Relaxed point defects in CdIn2GeSb4 (I-42m)

Each is one defect in a periodic cell, named by the atoms that it adds and removes. Nearby atoms may have rearranged, and its site needn't be the most stable one. Unless it was free, the lattice is the bulk crystal's, which may come from another functional.

One Sb vacancy (Cd6Ge6In12Sb23, charge -3), loosely relaxed in r2SCAN:
47
Lattice="3.2411 -9.7234 -6.3599 3.2411 9.7234 -6.3599 9.7234 -3.2411 6.3599" pbc="T T T"
Cd 6.602 -0.117 -12.539
In 6.526 -3.139 -9.622
In 6.721 2.919 -9.597
In 8.936 1.323 -8.507
Sb 11.082 -1.244 -8.204
Sb 8.049 -4.924 -7.974
Sb 5.079 4.781 -7.961
Sb 4.996 -1.531 -7.857
Ge 6.764 0.14 -6.579
Cd 9.801 -3.168 -6.537
Ge 12.849 -0.105 -6.468
Ge 6.557 -6.471 -6.364
Cd 3.317 3.211 -6.372
Ge 6.462 6.433 -6.317
Sb 8.109 4.793 -4.957
Sb 4.92 -4.943 -4.896
Sb 11.415 -4.934 -4.933
Sb 8.012 -1.63 -4.912
Sb 14.49 -1.563 -4.903
Sb 5.005 1.444 -4.92
Sb 11.439 1.472 -4.805
Sb 7.747 -8.144 -4.631
Sb 5.238 8.146 -4.59
In 9.692 -6.548 -3.325
In 6.493 -3.282 -3.202
In 13.005 -3.299 -3.207
In 9.663 -0.098 -3.206
In 3.274 0.004 -3.174
In 6.48 3.191 -3.237
In 13.013 3.16 -3.155
In 9.586 6.483 -3.177
Sb 8.245 -4.807 -1.565
Sb 11.223 -8.188 -1.544
Sb 4.794 -1.743 -1.512
Sb 11.313 -1.704 -1.541
Sb 8.124 1.625 -1.504
Sb 1.703 1.673 -1.486
Sb 11.312 4.797 -1.511
Cd 6.619 -6.637 -0.138
Cd 12.955 -6.476 -0.076
Ge 9.744 -3.24 -0.002
Ge 9.745 3.201 -0.037
Cd 6.346 0.024 0.12
Sb 11.282 -4.812 1.53
Sb 8.149 -1.709 1.545
Sb 11.319 1.679 1.508
In 9.738 -0.012 3.203

One Sb vacancy (Cd6Ge6In12Sb23, charge -1), relaxed in r2SCAN:
47
Lattice="3.2411 -9.7234 -6.3599 3.2411 9.7234 -6.3599 9.7234 -3.2411 6.3599" pbc="T T T"
Cd 6.444 -0.024 -12.646
In 6.417 -3.189 -9.546
In 9.268 0.505 -9.454
In 6.974 2.763 -9.459
Sb 11.221 -1.332 -7.971
Sb 5.155 4.713 -7.958
Sb 8.042 -4.889 -7.95
Sb 4.999 -1.507 -7.781
Ge 6.696 0.279 -6.556
Ge 6.518 -6.425 -6.409
Cd 9.722 -3.173 -6.405
Ge 12.959 -0.021 -6.378
Cd 3.306 3.243 -6.364
Ge 6.462 6.463 -6.365
Sb 7.968 -8.051 -4.878
Sb 11.413 -4.911 -4.903
Sb 7.939 -1.552 -4.928
Sb 4.896 1.447 -4.876
Sb 4.912 -4.996 -4.841
Sb 11.405 1.448 -4.786
Sb 7.961 4.895 -4.815
Sb 4.961 8.054 -4.775
Sb 14.522 -1.545 -4.737
In 9.722 -6.51 -3.278
In 6.446 -3.239 -3.235
In 9.637 -0.148 -3.189
In 6.374 3.146 -3.199
In 13.037 3.114 -3.15
In 9.616 6.529 -3.161
In 12.987 -3.33 -3.14
In 3.202 0.019 -3.146
Sb 8.23 -4.75 -1.606
Sb 8.16 1.668 -1.562
Sb 11.285 4.783 -1.563
Sb 11.259 -8.162 -1.544
Sb 4.771 -1.714 -1.529
Sb 11.303 -1.711 -1.511
Sb 1.656 1.702 -1.485
Cd 12.959 -6.483 -0.013
Ge 9.737 -3.24 0.022
Cd 6.471 -0.019 -0.018
Ge 9.72 3.237 -0.04
Cd 6.786 -6.222 0.26
Sb 11.262 -4.826 1.549
Sb 8.146 -1.702 1.536
Sb 11.281 1.692 1.475
In 9.732 0.002 3.171

One Sb vacancy (Cd6Ge6In12Sb23, charge -2, atomic moments summing to 0.5 μB), relaxed in r2SCAN:
47
Lattice="3.2411 -9.7234 -6.3599 3.2411 9.7234 -6.3599 9.7234 -3.2411 6.3599" pbc="T T T"
Cd 6.626 -0.117 -12.529
In 6.516 -3.181 -9.617
In 9.005 1.294 -8.501
Sb 11.101 -1.269 -8.177
Sb 8.048 -4.941 -7.967
Sb 5 -1.568 -7.852
Sb 5.03 4.826 -7.923
Ge 6.75 0.132 -6.605
Cd 9.785 -3.182 -6.524
Ge 12.886 -0.116 -6.462
Ge 6.562 -6.498 -6.373
Cd 3.297 3.193 -6.356
Ge 6.465 6.465 -6.325
Sb 4.955 -4.934 -4.914
Sb 11.42 -4.939 -4.94
Sb 8.013 -1.616 -4.928
Sb 5.001 1.43 -4.936
Sb 8.058 4.809 -4.934
Sb 14.521 -1.581 -4.836
Sb 11.426 1.447 -4.835
Sb 7.752 -8.159 -4.637
Sb 5.233 8.111 -4.571
In 9.705 -6.56 -3.341
In 3.453 -6.649 -3.209
In 6.497 -3.26 -3.208
In 13.001 -3.333 -3.188
In 9.655 -0.103 -3.207
In 3.266 0.001 -3.187
In 6.456 3.162 -3.23
In 12.975 3.189 -3.19
In 9.601 6.487 -3.191
Sb 11.229 -8.2 -1.554
Sb 8.267 -4.795 -1.601
Sb 11.314 -1.714 -1.554
Sb 4.795 -1.729 -1.521
Sb 8.128 1.623 -1.511
Sb 1.7 1.661 -1.491
Sb 11.304 4.815 -1.5
Cd 6.646 -6.521 -0.076
Cd 12.934 -6.492 -0.078
Ge 9.741 -3.233 -0.009
Ge 9.743 3.198 -0.043
Cd 6.357 0.026 0.114
Sb 11.279 -4.813 1.513
Sb 8.149 -1.707 1.536
Sb 11.307 1.667 1.5
In 9.742 -0.022 3.197

One Sb vacancy (Cd6Ge6In12Sb23, charge -4, atomic moments summing to 0.5 μB), loosely relaxed in r2SCAN:
47
Lattice="3.2411 -9.7234 -6.3599 3.2411 9.7234 -6.3599 9.7234 -3.2411 6.3599" pbc="T T T"
Cd 6.605 -0.083 -12.49
Sb 8.447 -1.319 -10.713
In 6.527 -3.074 -9.58
In 6.737 2.974 -9.466
In 8.745 0.992 -8.587
Sb 11.209 -1.301 -8.235
Sb 8.052 -4.917 -7.983
Sb 5.088 4.851 -7.948
Sb 4.926 -1.551 -7.818
Cd 9.672 2.954 -6.686
Cd 9.822 -3.157 -6.575
Ge 6.715 0.11 -6.579
Ge 12.895 -0.13 -6.47
Ge 6.571 -6.479 -6.36
Cd 3.331 3.231 -6.415
Ge 6.402 6.531 -6.209
Sb 8.139 4.802 -5.002
Sb 4.937 -4.959 -4.872
Sb 11.417 -4.929 -4.943
Sb 8.024 -1.635 -4.933
Sb 4.988 1.462 -4.91
Sb 11.399 1.491 -4.916
Sb 14.541 -1.515 -4.849
Sb 7.769 -8.16 -4.644
In 9.688 -6.545 -3.324
In 6.51 3.222 -3.267
In 6.509 -3.27 -3.2
In 13.022 -3.289 -3.228
In 9.684 -0.079 -3.248
In 3.285 -0.003 -3.169
In 12.977 3.124 -3.186
In 9.658 6.429 -3.174
Sb 11.238 -8.195 -1.557
Sb 8.208 -4.849 -1.551
Sb 11.31 -1.705 -1.569
Sb 4.799 -1.747 -1.497
Sb 8.15 1.637 -1.53
Sb 1.712 1.668 -1.485
Sb 11.367 4.784 -1.475
Cd 12.932 -6.516 -0.02
Ge 9.736 -3.246 -0.028
Ge 9.761 3.202 -0.034
Cd 6.363 0.041 0.097
Sb 11.263 -4.809 1.539
Sb 8.169 -1.707 1.528
Sb 11.354 1.703 1.515
In 9.767 -0.01 3.189

One Cd vacancy (Cd5Ge6In12Sb24, charge -2), relaxed in r2SCAN:
47
Lattice="3.2411 -9.7234 -6.3599 3.2411 9.7234 -6.3599 9.7234 -3.2411 6.3599" pbc="T T T"
In 6.398 3.142 -9.659
In 6.562 -3.156 -9.646
In 9.61 -0.092 -9.647
Sb 8.031 -4.902 -7.932
Sb 4.937 -1.555 -7.925
Sb 11.415 -1.516 -7.95
Sb 8.006 1.531 -7.929
Sb 4.968 4.898 -7.927
Ge 6.46 -6.467 -6.408
Cd 9.766 -3.244 -6.409
Ge 6.455 0.002 -6.356
Cd 9.7 3.207 -6.376
Cd 3.245 3.258 -6.37
Ge 12.952 0.012 -6.333
Ge 6.497 6.446 -6.326
Sb 14.636 -1.684 -5.143
Sb 4.807 8.129 -5.141
Sb 8.047 -1.553 -4.867
Sb 7.987 -8.012 -4.837
Sb 4.934 -4.939 -4.838
Sb 11.436 -4.935 -4.838
Sb 4.897 1.536 -4.802
Sb 11.416 1.599 -4.797
Sb 8.095 4.917 -4.794
In 13.066 -3.169 -3.279
In 9.715 -6.476 -3.193
In 6.483 -3.23 -3.183
In 9.719 0.007 -3.174
In 6.494 3.23 -3.173
In 3.136 0.067 -3.077
In 12.906 3.322 -3.054
In 9.832 6.403 -3.062
Sb 11.31 -1.705 -1.561
Sb 11.258 -8.177 -1.541
Sb 8.174 -4.787 -1.519
Sb 4.772 -1.702 -1.528
Sb 8.159 1.668 -1.493
Sb 1.54 1.566 -1.26
Sb 11.42 4.91 -1.229
Cd 12.961 -6.482 -0.015
Ge 9.744 -3.236 0.012
Cd 6.448 -0.022 0.039
Ge 9.747 3.223 0.017
Sb 11.272 -4.8 1.551
Sb 8.186 -1.702 1.556
Sb 11.273 1.66 1.572
In 9.787 -0.08 3.28

One Ge vacancy (Cd6Ge5In12Sb24, charge -4), loosely relaxed in r2SCAN:
47
Lattice="3.2411 -9.7234 -6.3599 3.2411 9.7234 -6.3599 9.7234 -3.2411 6.3599" pbc="T T T"
Cd 6.459 -0.011 -12.616
In 6.337 -3.161 -9.419
In 9.664 0.149 -9.442
Sb 8.03 -4.906 -7.884
Sb 11.385 -1.54 -7.869
Sb 4.958 4.921 -7.864
Sb 7.841 1.367 -7.705
Sb 5.145 -1.327 -7.648
Cd 3.329 -3.146 -6.51
Cd 9.627 3.145 -6.48
Ge 6.47 -6.457 -6.36
Ge 12.98 -0.022 -6.324
Cd 9.647 -3.185 -6.206
Cd 3.322 3.176 -6.212
Sb 5.102 1.352 -5.069
Sb 7.868 -1.393 -5.026
Sb 8.038 -8.056 -4.88
Sb 8.003 4.91 -4.856
Sb 4.931 -4.891 -4.846
Sb 11.449 -4.926 -4.845
Sb 11.391 1.525 -4.834
Sb 4.947 8.03 -4.75
Sb 14.52 -1.528 -4.727
In 6.644 -3.202 -3.275
In 9.689 -0.2 -3.269
In 3.301 0.163 -3.279
In 6.292 3.18 -3.289
In 9.723 -6.485 -3.206
In 12.987 3.211 -3.183
In 9.673 6.477 -3.178
In 3.408 -6.512 -3.083
In 13.046 -3.377 -3.049
Sb 8.182 1.688 -1.675
Sb 4.789 -1.701 -1.637
Sb 11.278 -8.165 -1.512
Sb 8.16 -4.827 -1.509
Sb 11.311 -1.702 -1.499
Sb 1.662 1.669 -1.501
Sb 11.276 4.789 -1.524
Cd 6.486 0.004 -0.129
Ge 9.733 -3.258 0.005
Ge 3.251 -3.185 -0.001
Ge 9.682 3.205 -0.039
Sb 11.303 -4.79 1.525
Sb 8.144 -1.691 1.5
Sb 11.273 1.71 1.509
In 9.719 0.001 3.178

One Ge vacancy (Cd6Ge5In12Sb24, charge -3, atomic moments summing to 0.5 μB), relaxed in r2SCAN:
47
Lattice="3.2411 -9.7234 -6.3599 3.2411 9.7234 -6.3599 9.7234 -3.2411 6.3599" pbc="T T T"
Cd 6.472 -0.001 -12.611
In 6.342 -3.165 -9.441
Sb 8.012 -4.914 -7.9
Sb 11.387 -1.528 -7.875
Sb 4.968 4.91 -7.863
Sb 5.122 -1.365 -7.677
Sb 7.846 1.358 -7.69
Cd 9.635 3.158 -6.509
Ge 6.468 -6.461 -6.363
Cd 9.639 -3.178 -6.285
Ge 12.986 -0.023 -6.326
Cd 3.322 3.167 -6.272
Sb 7.842 -1.356 -4.985
Sb 5.144 1.332 -5.011
Sb 8.032 -8.055 -4.884
Sb 4.925 -4.894 -4.851
Sb 11.401 1.541 -4.851
Sb 8.017 4.906 -4.862
Sb 11.427 -4.915 -4.85
Sb 14.525 -1.526 -4.723
Sb 4.945 8.036 -4.742
In 6.593 -3.191 -3.26
In 9.695 -0.131 -3.259
In 3.299 0.129 -3.263
In 6.351 3.189 -3.266
In 9.72 -6.492 -3.214
In 12.981 3.212 -3.179
In 9.677 6.466 -3.174
In 6.422 -9.565 -3.086
In 3.417 -6.521 -3.083
In 13.04 -3.379 -3.073
Sb 4.776 -1.705 -1.6
Sb 8.186 1.694 -1.629
Sb 11.275 -8.168 -1.514
Sb 8.166 -4.814 -1.53
Sb 11.304 -1.715 -1.508
Sb 1.668 1.669 -1.51
Sb 11.29 4.798 -1.512
Cd 13.035 -6.398 -0.149
Cd 6.484 -0.003 -0.107
Ge 9.724 -3.259 0.007
Ge 3.239 -3.196 0.019
Ge 9.7 3.221 -0.035
Sb 11.301 -4.798 1.526
Sb 8.14 -1.696 1.509
Sb 11.282 1.693 1.513
In 9.716 -0.004 3.178

One In vacancy (Cd6Ge6In11Sb24, charge -3), loosely relaxed in r2SCAN:
47
Lattice="3.2411 -9.7234 -6.3599 3.2411 9.7234 -6.3599 9.7234 -3.2411 6.3599" pbc="T T T"
Cd 6.377 0.157 -12.486
In 6.499 -3.212 -9.546
In 9.67 0.117 -9.442
Sb 7.664 1.663 -8.181
Sb 5.208 4.8 -8.25
Sb 8.043 -4.946 -7.9
Sb 11.415 -1.509 -7.88
Sb 4.906 -1.646 -7.79
Cd 9.539 3.125 -6.588
Cd 3.41 3.328 -6.592
Cd 9.743 -3.25 -6.379
Ge 6.536 -0.011 -6.402
Ge 6.364 6.467 -6.44
Ge 6.446 -6.404 -6.282
Ge 13.025 -0.056 -6.264
Cd 3.33 -3.404 -6.154
Sb 4.922 1.535 -4.896
Sb 11.346 1.584 -4.943
Sb 8.007 4.939 -4.936
Sb 8.047 -8.015 -4.838
Sb 11.473 -4.918 -4.821
Sb 8.002 -1.608 -4.833
Sb 4.957 8.088 -4.821
Sb 4.757 -5.257 -4.531
Sb 14.697 -1.233 -4.467
In 9.741 -6.465 -3.152
In 6.351 -3.306 -3.243
In 13.114 -3.23 -3.194
In 3.218 0.022 -3.172
In 9.754 -0.037 -3.229
In 6.484 3.237 -3.228
In 9.674 6.469 -3.194
In 12.942 3.168 -3.126
Sb 11.317 -1.723 -1.556
Sb 8.205 1.689 -1.563
Sb 11.296 -8.171 -1.483
Sb 8.133 -4.77 -1.538
Sb 4.778 -1.682 -1.514
Sb 1.685 1.691 -1.457
Sb 11.305 4.862 -1.471
Ge 9.736 -3.245 0.003
Cd 6.494 0.01 -0.007
Ge 9.755 3.245 0
Sb 11.364 1.661 1.449
Sb 11.255 -4.825 1.542
Sb 8.192 -1.686 1.538
In 9.776 0.019 3.197

One interstitial Sb atom (Cd6Ge6In12Sb25, charge +1), loosely relaxed in r2SCAN:
49
Lattice="3.2411 -9.7234 -6.3599 3.2411 9.7234 -6.3599 9.7234 -3.2411 6.3599" pbc="T T T"
In 6.6 -3.235 -9.532
In 9.684 0.01 -9.496
Sb 5.015 -1.562 -7.924
Sb 11.475 -1.491 -7.928
Sb 8.027 1.562 -7.865
Sb 4.854 4.847 -7.879
Sb 8.091 -4.903 -7.829
Cd 3.322 -9.677 -6.352
Cd 9.831 -3.21 -6.393
Ge 6.378 -6.242 -6.295
Ge 6.506 -0.002 -6.349
Cd 3.257 3.161 -6.315
Ge 6.395 6.344 -6.324
Sb 11.523 -4.935 -4.917
Sb 8.09 -1.562 -4.876
Sb 14.582 -1.531 -4.873
Sb 11.468 1.566 -4.883
Sb 4.974 8.032 -4.854
Sb 7.755 -7.81 -4.776
Sb 4.795 -4.769 -4.829
Sb 4.974 1.512 -4.795
Sb 8.027 4.862 -4.806
In 9.842 -6.561 -3.308
In 9.89 -0.121 -3.265
In 3.207 -0.037 -3.255
In 3.252 -6.468 -3.17
In 6.596 -3.298 -3.231
In 13.083 -3.28 -3.247
In 6.489 3.161 -3.054
Sb 4.58 -1.992 -1.724
Sb 11.346 -8.239 -1.597
Sb 8.241 -4.894 -1.614
Sb 11.407 -1.766 -1.572
Sb 8.538 1.735 -1.582
Sb 11.42 4.943 -1.63
Sb 1.909 1.652 -1.378
Ge 9.837 -3.358 -0.169
Cd 12.948 -6.439 -0.143
Cd 5.454 -0.044 -0.138
Ge 9.797 -9.7 -0.015
Cd 6.504 -6.479 -0.019
Ge 9.988 3.369 -0.044
Sb 7.835 0.659 0.936
Sb 11.304 -4.846 1.433
Sb 11.413 1.707 1.53
Sb 8.663 -1.931 1.688
In 6.475 -3.181 3.089
In 9.77 -6.483 3.158
In 10.064 -0.017 3.338

One interstitial Sb atom (Cd6Ge6In12Sb25, charge +3), loosely relaxed in r2SCAN:
49
Lattice="3.2411 -9.7234 -6.3599 3.2411 9.7234 -6.3599 9.7234 -3.2411 6.3599" pbc="T T T"
In 6.506 -3.172 -9.506
In 9.741 -0.069 -9.459
Sb 8.068 -4.859 -7.874
Sb 4.977 -1.506 -7.851
Sb 8.072 1.59 -7.898
Sb 4.898 4.9 -7.874
Sb 11.428 -1.528 -7.778
Ge 6.556 -6.428 -6.384
Cd 3.302 -3.231 -6.399
Ge 6.54 0.042 -6.351
Cd 3.27 -9.651 -6.292
Cd 9.706 -3.214 -6.304
Ge 12.968 0.036 -6.275
Cd 3.273 3.211 -6.327
Cd 9.712 3.219 -6.312
Ge 6.399 6.406 -6.303
Sb 4.963 -4.967 -4.856
Sb 11.475 -4.878 -4.845
Sb 8.055 -1.503 -4.813
Sb 14.539 -1.51 -4.813
Sb 5.005 1.573 -4.821
Sb 11.425 1.607 -4.789
Sb 8.048 4.933 -4.816
Sb 4.95 8.06 -4.832
Sb 8.032 -7.88 -4.664
In 6.518 -3.254 -3.251
In 3.237 0.025 -3.282
In 3.258 -6.46 -3.159
In 13.033 -3.227 -3.158
In 9.788 -0.034 -3.156
In 6.466 3.285 -3.126
In 9.641 6.54 -3.133
In 9.759 -6.232 -2.971
Sb 4.577 -1.912 -1.696
Sb 11.438 4.959 -1.624
Sb 11.258 -8.16 -1.486
Sb 11.348 -1.676 -1.525
Sb 8.352 1.827 -1.517
Sb 8.083 -4.672 -1.404
Sb 1.836 1.63 -1.442
Ge 9.929 3.449 -0.052
Ge 9.769 -3.164 -0.036
Cd 5.96 -0.421 0.049
Sb 7.824 1.321 1.33
Sb 11.277 -4.761 1.448
Sb 11.353 1.753 1.493
Sb 8.298 -1.651 1.647
In 9.804 -6.454 3.167
In 9.958 0.06 3.377

One interstitial Sb atom (Cd6Ge6In12Sb25, charge -1), relaxed in r2SCAN:
49
Lattice="3.2411 -9.7234 -6.3599 3.2411 9.7234 -6.3599 9.7234 -3.2411 6.3599" pbc="T T T"
In 6.414 -3.216 -9.645
Sb 8.122 -4.788 -8.052
Sb 4.936 4.973 -7.997
Sb 4.944 -1.581 -7.875
Sb 8.179 1.439 -7.928
Sb 10.885 -0.874 -6.9
Ge 6.55 -6.251 -6.475
Ge 6.541 -0.032 -6.378
Cd 3.293 3.257 -6.446
Ge 6.465 6.427 -6.423
Cd 9.876 -3.402 -6.348
Ge 13.107 0.125 -5.954
Sb 4.65 7.943 -5.218
Sb 7.974 4.641 -5.132
Sb 7.901 -7.973 -5.005
Sb 4.955 -4.86 -4.852
Sb 4.958 1.532 -4.918
Sb 11.451 -5.072 -4.765
Sb 8.048 -1.605 -4.846
Sb 14.719 -1.525 -4.707
Sb 11.547 1.732 -4.549
In 6.155 -9.816 -3.636
In 9.573 6.168 -3.48
In 9.646 -6.63 -3.177
In 13.063 -3.279 -3.244
In 3.299 0.009 -3.212
In 9.705 0.032 -3.202
In 6.491 3.182 -3.209
Sb 8.772 -10.672 -3.066
In 3.416 -6.454 -3.079
In 6.477 -3.199 -3.139
Sb 11.376 -1.676 -1.66
Sb 8.25 -4.772 -1.577
Sb 1.805 1.842 -1.649
Sb 11.259 -8.227 -1.461
Sb 4.798 -1.675 -1.48
Sb 8.136 1.643 -1.49
Sb 11.109 4.971 -1.458
Cd 12.951 -12.686 -0.216
Cd 6.75 -6.651 -0.096
Ge 9.893 -3.236 -0.113
Cd 12.939 -6.507 0
Ge 9.728 3.201 -0.001
Cd 6.507 -0.071 0.137
Sb 8.257 -1.9 1.444
Sb 11.322 -4.774 1.51
Sb 11.247 1.603 1.475
In 9.624 -0.054 3.128
In 9.718 -6.184 3.372

One interstitial Sb atom (Cd6Ge6In12Sb25, charge -3), relaxed in r2SCAN:
49
Lattice="3.2411 -9.7234 -6.3599 3.2411 9.7234 -6.3599 9.7234 -3.2411 6.3599" pbc="T T T"
In 9.683 -0.028 -9.481
In 6.507 3.115 -9.499
In 6.546 -3.359 -9.337
Sb 11.568 -1.53 -8.001
Sb 5.01 -1.502 -7.853
Sb 5.017 4.951 -7.92
Sb 8.092 -5.038 -7.774
Sb 8.011 1.48 -7.755
Cd 10.493 -3.864 -6.969
Cd 3.32 -3.263 -6.435
Ge 6.517 6.502 -6.299
Ge 6.488 -6.513 -6.249
Ge 6.459 -0.056 -6.138
Cd 9.584 3.17 -6.086
Sb 8.116 -1.856 -4.967
Sb 4.742 1.588 -4.943
Sb 8.032 -8.088 -4.782
Sb 4.912 -4.963 -4.763
Sb 14.478 -1.642 -4.811
Sb 11.411 1.397 -4.804
Sb 7.947 4.953 -4.653
Sb 4.902 7.945 -4.737
Sb 12.608 -6.202 -4.462
Sb 10.212 -3.906 -4.259
In 12.894 -3.46 -3.293
In 9.714 -0.287 -3.221
In 6.319 3.066 -3.189
In 9.549 -6.373 -3.114
In 6.53 -3.278 -3.072
In 3.21 0.024 -3.132
Sb 8.238 1.627 -1.726
Sb 11.355 4.721 -1.669
Sb 11.27 -8.141 -1.597
Sb 4.823 -1.659 -1.493
Sb 11.407 -1.727 -1.477
Sb 1.674 1.586 -1.344
Sb 8.016 -4.845 -1.218
Ge 9.03 3.93 -0.651
Cd 6.55 0.108 -0.064
Cd 12.949 0.117 -0.116
Ge 9.805 -9.729 0.004
Ge 9.774 -3.224 0.021
Cd 12.895 6.328 0.078
Sb 11.338 -4.815 1.494
Sb 8.292 -1.57 1.457
Sb 11.469 1.592 1.671
In 9.79 -6.561 3.067
In 6.696 -3.196 3.06
In 9.876 -0.051 3.279

One interstitial Sb atom (Cd6Ge6In12Sb25, charge +2, atomic moments summing to 0.5 μB), relaxed in r2SCAN:
49
Lattice="3.2411 -9.7234 -6.3599 3.2411 9.7234 -6.3599 9.7234 -3.2411 6.3599" pbc="T T T"
In 6.584 -3.243 -9.534
In 9.676 -0.04 -9.489
Sb 8.109 -4.914 -7.861
Sb 5.015 -1.571 -7.915
Sb 11.47 -1.504 -7.905
Sb 8.035 1.567 -7.883
Sb 4.869 4.844 -7.888
Ge 6.442 -6.34 -6.369
Cd 9.812 -3.217 -6.391
Ge 6.523 -0.009 -6.366
Cd 3.306 -9.685 -6.349
Cd 3.275 3.15 -6.325
Ge 6.407 6.342 -6.336
Sb 4.88 -4.868 -4.85
Sb 11.531 -4.914 -4.919
Sb 8.097 -1.557 -4.882
Sb 14.578 -1.535 -4.87
Sb 11.461 1.559 -4.868
Sb 4.966 8.017 -4.873
Sb 4.991 1.5 -4.815
Sb 8.045 4.867 -4.831
Sb 7.82 -7.788 -4.669
In 6.616 -3.309 -3.26
In 3.225 -0.058 -3.285
In 3.252 -6.475 -3.182
In 9.886 -6.443 -3.193
In 13.092 -3.281 -3.233
In 9.879 -0.126 -3.249
In 6.49 3.184 -3.113
Sb 4.603 -2.006 -1.74
Sb 11.346 -8.226 -1.556
Sb 8.218 -4.847 -1.556
Sb 11.412 -1.759 -1.572
Sb 8.502 1.762 -1.605
Sb 11.428 4.928 -1.643
Sb 1.874 1.622 -1.448
Cd 12.998 -6.467 -0.1
Ge 9.837 -3.311 -0.14
Cd 5.402 -0.081 -0.081
Ge 9.978 3.375 -0.055
Ge 9.785 -9.707 0
Cd 6.507 -6.504 -0.012
Sb 7.804 0.836 0.999
Sb 11.293 -4.848 1.427
Sb 11.408 1.703 1.498
Sb 8.519 -1.851 1.629
In 6.448 -3.201 3.125
In 9.779 -6.5 3.153
In 10.007 -0.01 3.306

One interstitial Sb atom (Cd6Ge6In12Sb25, charge -2, atomic moments summing to 0.5 μB), relaxed in r2SCAN:
49
Lattice="3.2411 -9.7234 -6.3599 3.2411 9.7234 -6.3599 9.7234 -3.2411 6.3599" pbc="T T T"
In 9.682 -0.006 -9.498
In 6.501 3.145 -9.477
In 6.589 -3.388 -9.37
Sb 11.571 -1.516 -8.031
Sb 4.976 4.938 -7.905
Sb 5.036 -1.583 -7.817
Sb 8.003 1.479 -7.77
Sb 8.12 -5.013 -7.722
Cd 10.492 -3.769 -6.875
Cd 3.298 -3.279 -6.376
Ge 6.502 6.498 -6.313
Ge 6.491 -6.496 -6.23
Ge 6.468 -0.051 -6.162
Cd 9.539 3.159 -6.077
Sb 8.106 -1.843 -4.985
Sb 4.739 1.57 -4.965
Sb 14.538 -1.601 -4.858
Sb 8.056 -8.04 -4.754
Sb 11.407 1.418 -4.818
Sb 4.905 7.962 -4.755
Sb 4.919 -4.957 -4.737
Sb 7.923 4.964 -4.659
Sb 12.6 -6.22 -4.478
Sb 10.303 -3.852 -4.104
In 13.119 -3.515 -3.344
In 9.666 -0.217 -3.253
In 6.279 3.098 -3.199
In 6.531 -3.262 -3.076
In 3.225 0.014 -3.138
In 9.585 -6.395 -3.01
Sb 8.19 1.668 -1.715
Sb 11.34 4.733 -1.685
Sb 11.303 -8.169 -1.555
Sb 11.318 -1.859 -1.619
Sb 4.823 -1.659 -1.49
Sb 1.715 1.586 -1.342
Sb 7.965 -4.865 -1.216
Ge 9.014 3.977 -0.66
Cd 12.883 0.025 -0.185
Ge 9.778 -9.734 -0.006
Ge 9.727 -3.27 0.02
Cd 6.53 0.121 -0.045
Cd 12.912 6.328 0.036
Sb 8.293 -1.561 1.444
Sb 11.325 -4.813 1.507
Sb 11.468 1.559 1.656
In 6.69 -3.193 3.034
In 9.784 -6.563 3.071
In 9.89 -0.08 3.289

One interstitial In atom (Cd6Ge6In13Sb24, charge +3), relaxed in r2SCAN:
49
Lattice="3.2411 -9.7234 -6.3599 3.2411 9.7234 -6.3599 9.7234 -3.2411 6.3599" pbc="T T T"
In 6.661 -3.226 -9.549
In 9.7 -0.038 -9.492
In 6.438 3.276 -9.509
Sb 11.433 -1.599 -7.889
Sb 5.08 -1.442 -7.905
Sb 8.021 1.565 -7.9
Sb 4.896 4.969 -7.872
Sb 8.04 -5.004 -7.836
Ge 6.407 -6.525 -6.363
Cd 9.582 -3.133 -6.425
Cd 3.361 3.129 -6.428
Ge 6.489 6.472 -6.361
Ge 12.855 -0.061 -6.248
Ge 6.559 0.1 -6.228
Sb 7.957 -8.121 -4.911
Sb 4.886 -4.946 -4.882
Sb 11.434 -4.912 -4.876
Sb 14.566 -1.526 -4.874
Sb 8.02 4.909 -4.873
Sb 4.962 8.073 -4.907
Sb 8.024 -1.532 -4.773
Sb 4.93 1.547 -4.762
Sb 11.362 1.566 -4.818
In 9.548 -6.541 -3.247
In 6.435 -3.271 -3.211
In 3.22 -0.069 -3.206
In 6.516 3.254 -3.171
In 9.707 6.439 -3.226
In 13.018 -3.082 -3.146
In 9.707 0.031 -3.14
In 12.961 -6.478 -3.005
Sb 11.114 -8.321 -1.594
Sb 8.14 -4.799 -1.564
Sb 4.764 -1.738 -1.567
Sb 1.685 1.639 -1.564
Sb 11.297 4.796 -1.602
Sb 11.225 -1.677 -1.487
Sb 8.131 1.676 -1.516
Cd 6.427 -0.042 -0.074
Ge 9.741 3.25 -0.106
Cd 6.475 -6.486 -0.024
Cd 12.943 -6.512 -0.034
Ge 9.699 -3.289 -0.031
Cd 12.933 6.459 -0.049
Sb 11.268 -4.822 1.447
Sb 8.1 -1.754 1.42
Sb 11.268 1.676 1.504
In 9.733 -6.491 3.14
In 9.641 -0.193 3.15
